Relaxed structures: Pm-3m BaZrO3(100) on P63mc BeO(10-10)

2 cells of BaZrO3(100) on 3 of BeO(10-10), with [010] along [0001]; the film is strained by +4.1% and −3.9% in the plane and +0.2% along its normal. The learned potential PET-MAD placed the film on the substrate, for up to three pairs of terminations. DFT then relaxed up to 6 Å on each side of the interface, with the rest of the substrate held and the rest of the film rigid, and the same atoms of each slab alone.

The interface (10 Ba, 42 Be, 72 O and 10 Zr atoms), relaxed in r2SCAN+rVV10:
134
Lattice="0 4.3662 0 -8.0661 0 0 0 0 50.4" pbc="T T F"
O -5.379 2.743 7.411
O -2.69 2.743 7.411
O -0.001 2.743 7.411
Be -5.379 4.226 7.634
Be -2.69 4.226 7.634
Be -0.002 4.226 7.634
Be -6.723 2.197 8.045
Be -4.034 2.197 8.045
Be -1.345 2.197 8.045
O -6.724 0.538 8.111
O -4.035 0.538 8.111
O -1.346 0.538 8.111
O -6.723 2.722 9.703
O -4.034 2.722 9.703
O -1.345 2.722 9.703
Be -6.722 4.351 9.735
Be -4.033 4.351 9.735
Be -1.344 4.351 9.735
O -5.377 0.537 10.462
O -2.689 0.537 10.462
O 0 0.537 10.462
Be -5.378 2.193 10.455
Be -2.689 2.193 10.455
Be -0.001 2.193 10.455
Be -5.377 0 12.017
Be -2.689 0 12.017
Be 0 0 12.017
O -5.377 2.716 12.017
O -2.689 2.716 12.017
O 0 2.716 12.017
O -6.722 0.533 12.793
O -4.033 0.533 12.793
O -1.344 0.533 12.793
Be -6.722 2.183 12.793
Be -4.033 2.183 12.793
Be -1.344 2.183 12.793
Be -6.722 0 14.345
Be -4.033 0 14.345
Be -1.344 0 14.345
O -6.722 2.716 14.345
O -4.033 2.716 14.345
O -1.344 2.716 14.345
O -5.377 0.533 15.121
O -2.689 0.533 15.121
O 0 0.533 15.121
Be -5.377 2.183 15.121
Be -2.689 2.183 15.121
Be 0 2.183 15.121
Be -5.377 0 16.674
Be -2.689 0 16.674
Be 0 0 16.674
O -5.377 2.716 16.674
O -2.689 2.716 16.674
O 0 2.716 16.674
O -6.722 0.533 17.45
O -4.033 0.533 17.45
O -1.344 0.533 17.45
Be -6.722 2.183 17.45
Be -4.033 2.183 17.45
Be -1.344 2.183 17.45
Be -6.718 0.001 18.981
Be -4.016 0.004 19.017
Be -1.365 0.004 19.003
O -6.714 2.717 18.992
O -4.012 2.717 19.025
O -1.367 2.72 19.01
O -5.374 0.537 19.749
O -0.006 0.543 19.713
Be -0.021 2.183 19.724
O -2.687 0.526 19.823
Be -5.352 2.181 19.752
Be -2.684 2.175 19.858
Be -8.057 0.012 21.247
Be -5.407 0.008 21.307
O -8.057 2.737 21.268
O -5.382 2.729 21.328
Be -2.672 4.35 21.429
O -2.674 2.701 21.491
Be -6.734 2.091 21.796
O -6.757 0.58 21.98
O -4.073 0.524 22.091
O -1.279 0.532 22.075
Be -4.078 2.161 22.23
Be -1.245 2.162 22.207
O -4.423 2.42 23.847
O -0.653 2.423 23.785
Zr -0.485 0.193 24.118
Zr -4.506 0.166 24.197
O -2.502 0.165 24.519
O -6.539 0.097 24.58
O -0.51 0.316 26.219
Ba -2.484 2.35 26.215
O -4.492 0.328 26.259
Ba -6.535 2.342 26.282
Zr -4.508 0.199 28.344
Zr -0.486 0.201 28.326
O -4.523 2.491 28.316
O -0.473 2.49 28.296
O -6.532 0.383 28.369
O -2.495 0.396 28.404
O -4.513 0.236 30.433
O -0.48 0.236 30.433
Ba -6.53 2.419 30.433
Ba -2.497 2.419 30.433
O -6.53 0.236 32.535
Zr -4.513 0.236 32.535
O -2.497 0.236 32.535
Zr -0.48 0.236 32.535
O -4.513 2.419 32.535
O -0.48 2.419 32.535
O -4.513 0.236 34.637
O -0.48 0.236 34.637
Ba -6.53 2.419 34.637
Ba -2.497 2.419 34.637
O -6.53 0.236 36.738
Zr -4.513 0.236 36.738
O -2.497 0.236 36.738
Zr -0.48 0.236 36.738
O -4.513 2.419 36.738
O -0.48 2.419 36.738
O -4.513 0.19 38.827
O -0.48 0.19 38.827
Ba -6.531 2.466 38.801
Ba -2.498 2.466 38.801
O -6.531 0.024 40.912
O -2.498 0.024 40.912
Zr -4.515 0.291 40.973
Zr -0.482 0.291 40.973
O -4.515 2.337 40.974
O -0.482 2.337 40.974
Ba -6.533 2.596 42.907
Ba -2.5 2.596 42.907
O -4.515 0.057 43.014
O -0.482 0.057 43.014

The strained slab of Pm-3m BaZrO3(100) alone (10 Ba, 30 O and 10 Zr atoms), relaxed in r2SCAN+rVV10:
50
Lattice="0 4.3662 0 -8.0661 0 0 0 0 32" pbc="T T F"
O -6.515 0.111 6.505
O -2.482 0.111 6.491
Zr -4.498 0.314 6.726
Zr -0.467 0.313 6.726
O -4.497 2.319 6.828
O -0.465 2.319 6.828
O -4.491 0.191 8.713
O -0.472 0.191 8.713
Ba -6.514 2.479 8.65
Ba -2.481 2.48 8.651
O -6.515 0.061 10.807
O -2.482 0.06 10.817
Zr -4.499 0.279 10.838
Zr -0.467 0.279 10.838
O -4.5 2.337 10.854
O -0.466 2.337 10.853
O -4.498 0.239 12.919
O -0.465 0.239 12.919
Ba -6.515 2.422 12.919
Ba -2.482 2.422 12.919
O -6.515 0.239 15.021
Zr -4.498 0.239 15.021
O -2.482 0.239 15.021
Zr -0.465 0.239 15.021
O -4.498 2.422 15.021
O -0.465 2.422 15.021
O -4.498 0.239 17.122
O -0.465 0.239 17.122
Ba -6.515 2.422 17.122
Ba -2.482 2.422 17.122
O -6.515 0.239 19.224
Zr -4.498 0.239 19.224
O -2.482 0.239 19.224
Zr -0.465 0.239 19.224
O -4.498 2.422 19.224
O -0.465 2.422 19.224
O -4.498 0.193 21.313
O -0.465 0.193 21.313
Ba -6.516 2.469 21.287
Ba -2.483 2.469 21.287
O -6.517 0.027 23.398
O -2.484 0.027 23.398
Zr -4.5 0.295 23.459
Zr -0.467 0.295 23.459
O -4.5 2.34 23.46
O -0.467 2.34 23.46
Ba -6.518 2.599 25.392
Ba -2.485 2.599 25.392
O -4.5 0.06 25.499
O -0.467 0.06 25.499

The interface (10 Ba, 42 Be, 72 O and 10 Zr atoms), relaxed in r2SCAN+rVV10:
134
Lattice="0 4.3662 0 -8.0661 0 0 0 0 50.4" pbc="T T F"
O -5.379 2.743 7.41
O -2.69 2.743 7.41
O -0.001 2.743 7.41
Be -5.379 4.226 7.632
Be -2.69 4.226 7.632
Be -0.002 4.226 7.632
Be -6.723 2.197 8.044
Be -4.034 2.197 8.044
Be -1.345 2.197 8.044
O -6.724 0.538 8.11
O -4.035 0.538 8.11
O -1.346 0.538 8.11
O -6.723 2.722 9.702
O -4.034 2.722 9.702
O -1.345 2.722 9.702
Be -6.722 4.351 9.733
Be -4.033 4.351 9.733
Be -1.344 4.351 9.733
O -5.377 0.537 10.461
O -2.689 0.537 10.461
O 0 0.537 10.461
Be -5.378 2.193 10.454
Be -2.689 2.193 10.454
Be -0.001 2.193 10.454
Be -5.377 0 12.015
Be -2.689 0 12.015
Be 0 0 12.015
O -5.377 2.716 12.015
O -2.689 2.716 12.015
O 0 2.716 12.015
O -6.722 0.533 12.791
O -4.033 0.533 12.791
O -1.344 0.533 12.791
Be -6.722 2.183 12.791
Be -4.033 2.183 12.791
Be -1.344 2.183 12.791
Be -6.722 0 14.344
Be -4.033 0 14.344
Be -1.344 0 14.344
O -6.722 2.716 14.344
O -4.033 2.716 14.344
O -1.344 2.716 14.344
O -5.377 0.533 15.12
O -2.689 0.533 15.12
O 0 0.533 15.12
Be -5.377 2.183 15.12
Be -2.689 2.183 15.12
Be 0 2.183 15.12
Be -5.377 0 16.672
Be -2.689 0 16.672
Be 0 0 16.672
O -5.377 2.716 16.672
O -2.689 2.716 16.672
O 0 2.716 16.672
O -6.722 0.533 17.448
O -4.033 0.533 17.448
O -1.344 0.533 17.448
Be -6.722 2.183 17.448
Be -4.033 2.183 17.448
Be -1.344 2.183 17.448
Be -6.722 0.004 18.99
Be -4.016 0.004 18.997
Be -1.361 0.003 18.996
O -6.721 2.713 19.008
O -4.007 2.718 19.023
O -1.371 2.718 19.024
O -5.364 0.538 19.728
O -0.013 0.538 19.728
Be -5.335 2.178 19.741
Be -0.042 2.177 19.74
O -2.688 0.527 19.779
Be -2.689 2.173 19.891
Be -5.33 0.009 21.295
Be -0.047 0.009 21.295
O -5.377 2.731 21.338
O 0 2.732 21.337
Be -2.689 4.364 21.344
O -2.688 2.709 21.541
Be -6.722 2.07 21.661
O -6.722 0.587 21.909
O -1.329 0.527 22.049
O -4.049 0.527 22.05
Be -4.136 2.1 22.297
Be -1.238 2.1 22.297
O -4.482 2.313 23.963
O -0.889 2.312 23.962
Ba -2.685 0.01 24.225
Ba -6.717 4.29 24.256
O -6.718 2.097 25.939
Zr -4.686 2.213 26.069
Zr -0.684 2.21 26.067
O -0.644 4.361 26.149
O -4.725 4.36 26.151
O -2.685 2.11 26.283
Ba -6.718 0.045 28.23
Ba -2.684 0.028 28.214
O -4.772 2.214 28.182
O -0.597 2.215 28.182
O -4.701 0.033 30.278
O -0.668 0.033 30.278
O -6.718 2.216 30.278
Zr -4.701 2.216 30.278
O -2.684 2.216 30.278
Zr -0.668 2.216 30.278
Ba -6.718 0.033 32.38
Ba -2.684 0.033 32.38
O -4.701 2.216 32.38
O -0.668 2.216 32.38
O -4.701 0.033 34.481
O -0.668 0.033 34.481
O -6.718 2.216 34.481
Zr -4.701 2.216 34.481
O -2.684 2.216 34.481
Zr -0.668 2.216 34.481
Ba -6.718 0.033 36.583
Ba -2.684 0.033 36.583
O -4.701 2.216 36.583
O -0.668 2.216 36.583
O -4.7 0.038 38.638
O -0.667 0.038 38.638
O -6.717 2.226 38.705
Zr -4.702 2.212 38.656
O -2.684 2.226 38.705
Zr -0.668 2.212 38.656
Ba -6.719 0.031 40.847
Ba -2.686 0.031 40.847
O -4.7 2.213 40.783
O -0.667 2.213 40.783
O -4.7 0.028 42.665
O -0.667 0.028 42.665
Zr -4.701 2.214 42.767
Zr -0.668 2.214 42.767
O -6.716 2.209 43.016
O -2.683 2.209 43.016

The strained slab of Pm-3m BaZrO3(100) alone (10 Ba, 30 O and 10 Zr atoms), relaxed in r2SCAN+rVV10:
50
Lattice="0 4.3662 0 -8.0661 0 0 0 0 33.6" pbc="T T F"
O -4.699 2.077 7.294
O -0.666 2.077 7.294
Ba -6.717 0.186 7.413
Ba -2.684 0.185 7.414
Zr -4.7 2.266 9.333
Zr -0.667 2.265 9.333
O -4.699 4.326 9.339
O -0.666 4.326 9.34
O -6.716 2.022 9.398
O -2.683 2.022 9.397
Ba -6.716 0.074 11.507
Ba -2.683 0.074 11.507
O -4.699 2.189 11.476
O -0.666 2.189 11.476
O -4.699 0.04 13.568
O -0.666 0.04 13.568
O -6.716 2.223 13.568
Zr -4.699 2.223 13.568
O -2.683 2.223 13.568
Zr -0.666 2.223 13.568
Ba -6.716 0.04 15.67
Ba -2.683 0.04 15.67
O -4.699 2.223 15.67
O -0.666 2.223 15.67
O -4.699 0.04 17.772
O -0.666 0.04 17.772
O -6.716 2.223 17.772
Zr -4.699 2.223 17.772
O -2.683 2.223 17.772
Zr -0.666 2.223 17.772
Ba -6.716 0.04 19.873
Ba -2.683 0.04 19.873
O -4.699 2.223 19.873
O -0.666 2.223 19.873
O -4.699 0.045 21.928
O -0.666 0.045 21.928
Zr -4.7 2.218 21.946
Zr -0.667 2.218 21.946
O -6.715 2.233 21.995
O -2.682 2.233 21.995
Ba -6.717 0.038 24.137
Ba -2.684 0.038 24.137
O -4.698 2.22 24.073
O -0.665 2.22 24.073
O -4.699 0.035 25.955
O -0.666 0.035 25.955
Zr -4.699 2.221 26.057
Zr -0.666 2.221 26.057
O -6.714 2.216 26.306
O -2.681 2.216 26.306
